Relaxed surfaces of GeSeS (I212121)

Miller indices refer to the conventional cell with roughly a = 5.7 Å, b = 5.7 Å, c = 9.3 Å. A slab's termination, or an adsorbate's site, needn't be the most stable one. Unless it was free, the lattice is the bulk crystal's, which may come from another functional.

A (112) slab (10 Ge, 10 S and 10 Se atoms), relaxed in r2SCAN+rVV10 with the first 12 atoms held:
30
Lattice="6.1685 0 0 0.1585 8.0391 0 0 0 29.1737" pbc="T T F"
Se 4.7 0.862 13.047
S 1.781 7.001 12.996
S 1.584 2.803 13.129
Se 4.753 4.923 13.079
Ge 2.47 0.865 13.807
Ge 5.634 2.874 13.842
S 5.25 2.911 16.045
Se 2.054 0.833 16.127
Se 2.159 4.811 16.095
S 5.211 6.753 16.177
Ge 6.097 4.815 16.856
Ge 3.093 6.824 16.891
S 0.726 2.902 6.904
Se 3.905 0.993 7.207
Ge 4.603 3.445 7.518
Ge 1.847 1.48 8.019
S 4.396 3.042 9.83
Se 0.853 0.809 9.975
Se 1.194 4.938 9.994
S 4.258 6.853 10.043
Ge 5.12 4.896 10.756
Ge 2.168 6.916 10.797
S 2.55 2.673 18.765
S 2.771 6.94 19.102
Se 5.691 4.728 19.206
Se 5.678 0.649 19.382
Ge 3.376 0.915 19.804
Ge 0.589 2.719 19.831
Se 2.384 0.932 22.006
S 1.29 2.847 21.961

A (101) slab (12 Ge, 12 S and 12 Se atoms), relaxed in r2SCAN+rVV10:
36
Lattice="5.7709 0 0 0 10.904 0 0 0 28.3135" pbc="T T F"
S 4.981 10.764 6.972
Se 2.913 2.683 7.994
Se 0.039 8.907 8.112
Ge 4.234 0.888 8.754
S 0.272 4.752 9.181
Ge 1.144 6.791 9.457
Ge 1.49 3.011 9.847
S 2.847 10.334 9.768
Ge 4.29 8.688 9.957
Se 3.332 6.52 10.233
Se 0 1.315 10.518
S 2.81 3.28 11.629
S 5.687 8.801 11.743
Se 0.091 5.322 12.88
Se 2.982 10.811 13.056
Ge 1.523 3.536 13.443
Ge 4.418 9.017 13.586
S 0.218 1.858 14.157
S 3.094 7.31 14.157
Ge 4.418 5.603 14.727
Ge 1.523 0.181 14.871
Se 2.982 3.81 15.257
Se 0.091 9.298 15.434
S 5.687 5.82 16.571
S 2.81 0.437 16.684
Se 0 2.402 17.795
Se 3.332 8.101 18.081
Ge 4.29 5.932 18.356
Ge 1.49 0.705 18.467
S 2.847 4.287 18.545
Ge 1.144 7.83 18.856
S 0.272 9.869 19.132
Ge 4.234 2.828 19.559
Se 0.039 5.713 20.201
Se 2.913 1.034 20.32
S 4.981 3.857 21.342

A (112) slab (20 Ge, 20 S and 20 Se atoms), relaxed in r2SCAN+rVV10 with the first 12 atoms held:
60
Lattice="8.0407 0 0 -0.2432 12.3346 0 0 0 26.9394" pbc="T T F"
S 6.913 4.525 13.047
S 6.792 10.692 13.047
Se 0.833 1.485 13.097
Se 4.894 1.512 13.129
Se 0.711 7.652 13.097
Se 4.772 7.68 13.129
S 2.712 4.639 13.18
S 2.591 10.807 13.18
Ge 2.863 0.591 13.893
Ge 0.792 3.715 13.858
Ge 2.742 6.758 13.893
Ge 0.671 9.882 13.858
Se 5.321 2.544 6.38
Se 4.676 7.922 6.647
Se 1.276 2.242 6.676
S 1.857 5.667 6.707
S 6.193 4.483 6.899
S 0.026 0.413 6.999
Se 0.793 9.032 7.003
S 3.234 11.842 7.178
Ge 0.345 4.428 7.73
Ge 2.753 7.71 7.693
Ge 3.495 1.649 7.774
Ge 1.197 11.167 7.871
S 3.136 1.976 9.933
Se 0.739 4.952 9.971
S 2.74 7.951 9.96
Se 4.87 11.176 10.008
S 6.851 2.033 10.12
Se 4.749 5.065 10.129
S 6.701 8.197 10.084
Se 0.936 11.272 10.242
Ge 4.99 1.044 10.823
Ge 4.737 7.339 10.772
Ge 6.894 10.3 10.837
Ge 6.777 4.137 10.87
S 2.979 1.011 16.089
S 2.841 7.158 16.098
Se 4.676 10.301 16.124
Se 0.782 4.132 16.174
Se 4.779 4.127 16.152
Se 0.684 10.276 16.18
S 6.838 1.119 16.269
S 6.706 7.284 16.259
Ge 4.922 0.187 16.865
Ge 4.791 6.356 16.868
Ge 6.803 3.239 17.017
Ge 6.691 9.404 17.009
Se 4.583 0.773 19.164
S 6.75 3.581 19.182
S 2.506 3.727 19.157
Se 4.461 6.943 19.17
S 6.627 9.746 19.173
S 2.388 9.892 19.161
Ge 2.422 5.851 19.345
Ge 2.301 12.016 19.347
Se 0.576 0.64 19.827
Se 0.453 6.806 19.834
Ge 0.606 3.139 20.477
Ge 0.482 9.307 20.474

A (110) slab (16 Ge, 16 S and 16 Se atoms), relaxed in r2SCAN+rVV10:
48
Lattice="8.0407 0 0 0 9.3568 0 0 0 29.974" pbc="T T F"
Se 0.337 6.193 7.417
S 2.411 9.084 7.437
S 5.659 3.799 7.528
Ge 6.587 5.466 8.787
Se 0.993 2.536 8.887
Se 4.887 7.152 8.889
Ge 1.001 8 8.901
Ge 2.993 1.263 8.97
Se 5.232 2.179 8.979
Ge 0.868 3.711 10.921
S 7.01 4.89 10.897
S 3.097 0.233 10.98
S 2.775 4.876 11.01
Ge 4.92 8.291 10.953
S 6.856 0.063 11.101
Se 0.858 2.489 12.942
Se 0.838 7.178 12.942
Ge 6.862 1.293 12.973
Se 4.837 2.497 12.967
Ge 2.848 5.952 12.975
Se 4.892 7.112 12.987
S 6.915 0.169 14.904
S 2.882 4.807 14.894
Ge 4.819 3.688 14.995
Ge 0.786 8.366 14.979
S 2.723 0.128 15.08
S 6.731 4.847 15.07
Ge 2.757 1.273 16.999
Se 0.713 2.434 16.987
Se 4.767 2.5 17.032
Ge 6.784 5.972 17.001
Se 0.768 7.176 17.007
Se 4.747 7.167 17.032
S 6.79 4.742 18.873
S 2.83 0.197 18.964
Ge 0.685 3.612 19.021
S 2.508 4.911 18.994
S 6.636 0.212 19.077
Ge 4.737 8.389 19.053
Ge 2.612 5.941 21.004
Se 0.373 6.858 20.995
Se 0.718 2.473 21.085
Ge 4.604 3.322 21.073
Se 4.612 7.214 21.087
Ge 7.059 0.787 21.187
S 7.987 8.477 22.446
S 3.194 4.405 22.537
Se 5.268 1.514 22.557

A (010) slab (10 Ge, 10 S and 10 Se atoms), relaxed in r2SCAN+rVV10 with the first 12 atoms held:
30
Lattice="5.599 0 0 0 9.3568 0 0 0 28.2015" pbc="T T F"
Ge 2.799 1.143 11.278
Ge 0 8.214 11.278
S 4.199 0 12.595
Se 1.37 2.339 12.721
Se 1.429 7.018 12.721
S 4.199 4.678 12.847
Ge 2.799 3.536 14.164
Ge 0 5.821 14.164
S 1.4 4.678 15.481
Se 4.229 2.339 15.606
Se 4.17 7.018 15.606
S 1.4 0 15.732
Se 1.438 3.488 6.431
Se 1.354 5.856 6.423
S 4.194 4.682 7.344
Ge 2.672 3.644 8.506
Ge 0.125 5.711 8.503
Se 4.113 2.157 9.617
Se 4.287 7.201 9.614
S 1.4 0 9.985
S 1.397 4.678 10.003
Ge 5.585 8.227 17.037
Ge 2.76 1.191 17.059
S 4.175 0.004 18.355
Se 1.469 7.075 18.529
Se 1.469 2.398 18.586
S 3.984 4.859 18.717
Ge 0.345 5.26 19.421
Ge 3.14 3.202 20.27
S 1.304 4.503 21.183
